Relaxed structures: Pnnm FeSe2(101) on P-4m2 InGaP2(100) [zincblende (110)]

2 cells of FeSe2(101) on 3 of InGaP2(100), with [010] along [001]; the film is strained by +0.3% and −0.6% in the plane and +0.2% along its normal. The learned potential PET-MAD placed the film on the substrate, for up to three pairs of terminations. DFT then relaxed up to 6 Å on each side of the interface, with the rest of the substrate held and the rest of the film rigid, and the same atoms of each slab alone.

The interface (32 Fe, 18 Ga, 18 In, 36 P and 64 Se atoms), relaxed in r2SCAN+rVV10:
168
Lattice="0 5.7092 0 -11.954 0 0 0 0 60.48" pbc="T T F"
P -9.967 3.951 7.727
P -5.983 3.951 7.727
P -1.998 3.951 7.727
In -7.976 5.305 8.294
In -3.991 5.305 8.294
In -0.006 5.305 8.294
Ga -9.96 2.845 9.838
Ga -5.975 2.845 9.838
Ga -1.99 2.845 9.838
P -7.969 1.534 9.867
P -3.984 1.534 9.867
P 0.001 1.534 9.867
P -9.962 4.134 11.867
P -5.978 4.134 11.867
P -1.993 4.134 11.867
In -7.968 5.697 11.899
In -3.984 5.697 11.899
In 0.001 5.697 11.899
P -7.969 1.548 13.868
P -3.985 1.548 13.868
P 0 1.548 13.868
Ga -9.962 2.855 13.868
Ga -5.977 2.855 13.868
Ga -1.992 2.855 13.868
In -7.969 0 15.86
In -3.985 0 15.86
In 0 0 15.86
P -9.962 4.161 15.86
P -5.977 4.161 15.86
P -1.992 4.161 15.86
P -7.969 1.548 17.853
P -3.985 1.548 17.853
P 0 1.548 17.853
Ga -9.962 2.855 17.853
Ga -5.977 2.855 17.853
Ga -1.992 2.855 17.853
In -7.969 0 19.845
In -3.985 0 19.845
In 0 0 19.845
P -9.962 4.161 19.845
P -5.977 4.161 19.845
P -1.992 4.161 19.845
P -7.969 1.548 21.837
P -3.985 1.548 21.837
P 0 1.548 21.837
Ga -9.962 2.855 21.837
Ga -5.977 2.855 21.837
Ga -1.992 2.855 21.837
In -7.969 0 23.83
In -3.985 0 23.83
In 0 0 23.83
P -9.962 4.161 23.83
P -5.977 4.161 23.83
P -1.992 4.161 23.83
P -0.008 1.582 25.796
Ga -9.947 2.83 25.77
Ga -2.022 2.845 25.787
P -7.953 1.528 25.867
P -4.002 1.513 25.886
Ga -5.972 2.872 25.855
P -10.005 4.246 27.664
P -1.973 4.263 27.687
In -0.01 0.118 27.828
P -5.994 4.035 27.929
In -7.929 5.663 27.884
In -4.064 5.691 27.956
Ga -9.777 2.838 29.467
Ga -2.116 2.903 29.547
P -11.904 1.774 29.855
P -8.173 1.332 29.968
P -3.85 1.481 29.977
Ga -6.038 2.707 30.024
Se -11.361 0.089 31.545
Se -8.476 4.297 31.514
Se -2.476 4.367 31.566
Se -5.567 5.595 31.575
Fe -9.191 0.711 32.111
Fe -3.405 0.725 32.123
Fe -0.343 3.629 32.167
Fe -6.317 3.571 32.25
Se -10.073 2.851 32.743
Se -7.085 1.453 32.843
Se -1.212 1.533 32.807
Se -4.204 2.821 32.806
Se -0.353 4.364 34.395
Se -9.331 5.703 34.395
Se -3.378 5.696 34.409
Se -6.37 4.33 34.457
Fe -1.204 0.75 35.006
Fe -10.166 3.599 35.01
Fe -4.178 3.588 35.039
Fe -7.175 0.737 35.06
Se -10.98 1.488 35.624
Se -5.006 1.478 35.65
Se -2.022 2.854 35.639
Se -7.992 2.849 35.659
Se -10.189 4.338 37.279
Se -4.213 4.338 37.279
Se -7.205 5.707 37.276
Se -1.228 5.707 37.276
Fe -11.009 0.739 37.889
Fe -5.032 0.739 37.889
Fe -8.016 3.594 37.891
Fe -2.039 3.594 37.891
Se -8.835 1.48 38.5
Se -2.858 1.48 38.5
Se -11.824 2.848 38.504
Se -5.847 2.848 38.504
Se -8.043 4.338 40.143
Se -2.066 4.338 40.143
Se -11.035 5.707 40.14
Se -5.058 5.707 40.14
Fe -8.862 0.739 40.754
Fe -2.885 0.739 40.754
Fe -11.846 3.594 40.755
Fe -5.869 3.594 40.755
Se -6.688 1.48 41.365
Se -0.711 1.48 41.365
Se -9.677 2.848 41.368
Se -3.7 2.848 41.368
Se -11.873 4.338 43.007
Se -5.896 4.338 43.007
Se -8.888 5.707 43.005
Se -2.911 5.707 43.005
Fe -6.715 0.739 43.618
Fe -0.738 0.739 43.618
Fe -9.699 3.594 43.619
Fe -3.722 3.594 43.619
Se -10.518 1.48 44.229
Se -4.541 1.48 44.229
Se -7.53 2.848 44.232
Se -1.553 2.848 44.232
Se -9.726 4.338 45.872
Se -3.749 4.338 45.872
Se -6.741 5.707 45.869
Se -0.764 5.707 45.869
Fe -10.545 0.739 46.482
Fe -4.568 0.739 46.482
Fe -7.552 3.594 46.484
Fe -1.575 3.594 46.484
Se -8.371 1.48 47.093
Se -2.394 1.48 47.093
Se -11.36 2.848 47.096
Se -5.383 2.848 47.096
Se -7.579 4.343 48.729
Se -1.602 4.343 48.729
Se -10.568 5.694 48.727
Se -4.591 5.694 48.727
Fe -8.399 0.737 49.343
Fe -2.422 0.737 49.343
Fe -11.385 3.59 49.344
Fe -5.408 3.59 49.344
Se -6.249 1.489 49.905
Se -0.272 1.489 49.905
Se -9.237 2.837 49.905
Se -3.26 2.837 49.905
Se -11.525 4.346 51.655
Se -5.549 4.346 51.655
Se -8.536 5.687 51.652
Se -2.558 5.687 51.652
Fe -6.33 0.815 52.031
Fe -0.353 0.815 52.031
Fe -9.318 3.512 52.031
Fe -3.341 3.512 52.031
Se -10.18 1.486 52.756
Se -4.203 1.486 52.756
Se -7.194 2.838 52.758
Se -1.217 2.838 52.758

The strained slab of Pnnm FeSe2(101) alone (32 Fe and 64 Se atoms), relaxed in r2SCAN+rVV10:
96
Lattice="0 5.7092 0 -11.954 0 0 0 0 34.56" pbc="T T F"
Se -8.367 4.38 6.716
Se -2.39 4.38 6.717
Se -11.356 5.707 6.716
Se -5.379 5.706 6.716
Fe -9.269 0.688 7.427
Fe -3.292 0.688 7.427
Fe -6.281 3.689 7.427
Fe -0.304 3.689 7.427
Se -7.067 1.522 7.811
Se -1.09 1.522 7.811
Se -10.055 2.856 7.812
Se -4.078 2.856 7.812
Se -9.314 0.003 9.55
Se -3.337 0.003 9.55
Se -6.325 4.375 9.551
Se -0.348 4.375 9.551
Fe -7.183 0.757 10.129
Fe -1.206 0.757 10.129
Fe -10.171 3.62 10.13
Fe -4.194 3.62 10.13
Se -10.985 1.513 10.734
Se -5.008 1.513 10.734
Se -7.996 2.864 10.735
Se -2.019 2.864 10.735
Se -7.208 0.019 12.37
Se -1.231 0.019 12.37
Se -10.193 4.359 12.372
Se -4.216 4.359 12.372
Fe -11.013 0.76 12.983
Fe -5.036 0.76 12.983
Fe -8.02 3.615 12.984
Fe -2.043 3.615 12.984
Se -8.839 1.501 13.594
Se -2.862 1.501 13.594
Se -11.827 2.869 13.597
Se -5.85 2.869 13.597
Se -11.038 0.019 15.234
Se -5.061 0.019 15.234
Se -8.046 4.359 15.237
Se -2.069 4.359 15.237
Fe -8.866 0.76 15.847
Fe -2.889 0.76 15.847
Fe -11.85 3.615 15.849
Fe -5.873 3.615 15.849
Se -6.692 1.501 16.458
Se -0.715 1.501 16.458
Se -9.68 2.869 16.462
Se -3.703 2.869 16.462
Se -8.891 0.019 18.098
Se -2.914 0.019 18.098
Se -11.876 4.359 18.101
Se -5.899 4.359 18.101
Fe -6.719 0.76 18.712
Fe -0.742 0.76 18.712
Fe -9.703 3.615 18.713
Fe -3.726 3.615 18.713
Se -10.522 1.501 19.323
Se -4.545 1.501 19.323
Se -7.533 2.869 19.326
Se -1.556 2.869 19.326
Se -6.744 0.019 20.963
Se -0.767 0.019 20.963
Se -9.729 4.359 20.965
Se -3.752 4.359 20.965
Fe -10.549 0.76 21.576
Fe -4.572 0.76 21.576
Fe -7.556 3.615 21.577
Fe -1.579 3.615 21.577
Se -8.375 1.501 22.187
Se -2.398 1.501 22.187
Se -11.363 2.869 22.19
Se -5.386 2.869 22.19
Se -10.571 0.005 23.82
Se -4.594 0.005 23.82
Se -7.582 4.364 23.823
Se -1.605 4.364 23.823
Fe -8.402 0.758 24.437
Fe -2.425 0.758 24.437
Fe -11.388 3.611 24.437
Fe -5.411 3.611 24.437
Se -6.252 1.51 24.999
Se -0.275 1.51 24.999
Se -9.241 2.858 24.998
Se -3.264 2.858 24.998
Se -11.529 4.367 26.749
Se -5.552 4.367 26.749
Se -8.539 5.708 26.745
Se -2.562 5.708 26.745
Fe -6.334 0.836 27.125
Fe -0.357 0.836 27.125
Fe -9.322 3.533 27.124
Fe -3.345 3.533 27.124
Se -10.183 1.507 27.849
Se -4.206 1.507 27.849
Se -7.197 2.859 27.852
Se -1.22 2.859 27.852

The interface (32 Fe, 18 Ga, 18 In, 36 P and 64 Se atoms), relaxed in r2SCAN+rVV10:
168
Lattice="0 5.7092 0 -11.954 0 0 0 0 60.48" pbc="T T F"
P -7.974 1.449 7.627
P -3.989 1.449 7.627
P -0.005 1.449 7.627
Ga -9.965 2.497 8.322
Ga -5.981 2.497 8.322
Ga -1.996 2.497 8.322
In -11.952 0.016 9.764
In -7.968 0.016 9.764
In -3.983 0.016 9.764
P -9.962 4.179 9.939
P -5.977 4.179 9.939
P -1.992 4.179 9.939
P -11.952 1.523 11.848
P -7.968 1.523 11.848
P -3.983 1.523 11.848
Ga -9.959 2.837 11.913
Ga -5.975 2.837 11.913
Ga -1.99 2.837 11.913
In -7.969 0 13.871
In -3.985 0 13.871
In 0 0 13.871
P -9.962 4.161 13.871
P -5.977 4.161 13.871
P -1.992 4.161 13.871
P -7.969 1.548 15.863
P -3.985 1.548 15.863
P 0 1.548 15.863
Ga -9.962 2.855 15.863
Ga -5.977 2.855 15.863
Ga -1.992 2.855 15.863
In -7.969 0 17.856
In -3.985 0 17.856
In 0 0 17.856
P -9.962 4.161 17.856
P -5.977 4.161 17.856
P -1.992 4.161 17.856
P -7.969 1.548 19.848
P -3.985 1.548 19.848
P 0 1.548 19.848
Ga -9.962 2.855 19.848
Ga -5.977 2.855 19.848
Ga -1.992 2.855 19.848
In -7.969 0 21.84
In -3.985 0 21.84
In 0 0 21.84
P -9.962 4.161 21.84
P -5.977 4.161 21.84
P -1.992 4.161 21.84
P -7.969 1.548 23.833
P -3.985 1.548 23.833
P 0 1.548 23.833
Ga -9.962 2.855 23.833
Ga -5.977 2.855 23.833
Ga -1.992 2.855 23.833
P -9.965 4.208 25.765
In -7.924 5.674 25.786
In -0.044 5.699 25.806
In -3.975 0.034 25.875
P -5.936 4.138 25.853
P -2.018 4.129 25.879
P -11.919 1.622 27.742
P -7.984 1.594 27.709
Ga -9.937 2.899 27.712
Ga -5.973 2.839 27.88
Ga -2.022 2.846 27.936
P -3.998 1.484 27.952
In -7.829 0.026 29.612
In -0.032 5.674 29.575
P -9.893 4.2 29.704
P -6.122 3.984 29.931
P -1.882 4.121 29.934
In -4.034 5.543 29.949
Se -9.32 2.702 31.452
Se -6.447 1.358 31.69
Se -0.488 1.45 31.736
Se -3.574 2.635 31.722
Fe -7.192 3.474 32.182
Fe -1.447 3.489 32.211
Fe -10.352 0.714 32.341
Fe -4.334 0.641 32.428
Se -8.128 5.595 32.846
Se -5.127 4.238 32.939
Se -11.179 4.324 32.867
Se -2.205 5.582 32.891
Se -10.34 1.439 34.501
Se -7.377 2.773 34.481
Se -1.407 2.773 34.504
Se -4.402 1.404 34.585
Fe -8.205 0.663 35.117
Fe -2.22 0.661 35.135
Fe -11.196 3.53 35.1
Fe -5.218 3.516 35.159
Se -9.023 4.265 35.723
Se -3.044 4.26 35.746
Se -0.055 5.636 35.74
Se -6.038 5.621 35.764
Se -8.229 1.407 37.378
Se -2.252 1.407 37.378
Se -11.221 2.777 37.375
Se -5.244 2.777 37.375
Fe -6.056 0.664 37.989
Fe -0.079 0.664 37.989
Fe -9.049 3.518 37.988
Fe -3.072 3.518 37.988
Se -6.875 4.259 38.599
Se -0.898 4.259 38.599
Se -9.863 5.627 38.602
Se -3.886 5.627 38.602
Se -6.082 1.407 40.242
Se -0.105 1.407 40.242
Se -9.074 2.777 40.239
Se -3.097 2.777 40.239
Fe -9.886 0.664 40.854
Fe -3.909 0.664 40.854
Fe -6.902 3.518 40.852
Fe -0.925 3.518 40.852
Se -10.705 4.259 41.464
Se -4.728 4.259 41.464
Se -7.716 5.627 41.467
Se -1.739 5.627 41.467
Se -9.912 1.407 43.106
Se -3.935 1.407 43.106
Se -6.927 2.777 43.103
Se -0.95 2.777 43.103
Fe -7.739 0.664 43.718
Fe -1.762 0.664 43.718
Fe -10.732 3.518 43.717
Fe -4.755 3.518 43.717
Se -8.558 4.259 44.328
Se -2.581 4.259 44.328
Se -11.546 5.627 44.331
Se -5.569 5.627 44.331
Se -7.765 1.407 45.971
Se -1.788 1.407 45.971
Se -10.757 2.777 45.968
Se -4.78 2.777 45.968
Fe -11.569 0.664 46.583
Fe -5.592 0.664 46.583
Fe -8.585 3.518 46.581
Fe -2.608 3.518 46.581
Se -6.411 4.259 47.192
Se -0.434 4.259 47.192
Se -9.399 5.627 47.195
Se -3.422 5.627 47.195
Se -11.595 1.413 48.828
Se -5.618 1.413 48.828
Se -8.607 2.763 48.826
Se -2.631 2.763 48.826
Fe -9.425 0.659 49.442
Fe -3.448 0.659 49.442
Fe -6.438 3.516 49.442
Fe -0.461 3.516 49.442
Se -10.266 4.268 50.004
Se -4.289 4.268 50.004
Se -7.277 5.616 50.003
Se -1.3 5.616 50.003
Se -9.565 1.416 51.754
Se -3.588 1.416 51.754
Se -6.575 2.756 51.751
Se -0.598 2.756 51.751
Fe -7.358 0.582 52.129
Fe -1.381 0.582 52.129
Fe -10.347 3.594 52.13
Fe -4.37 3.594 52.13
Se -8.22 4.265 52.855
Se -2.243 4.265 52.855
Se -11.211 5.617 52.857
Se -5.234 5.617 52.857
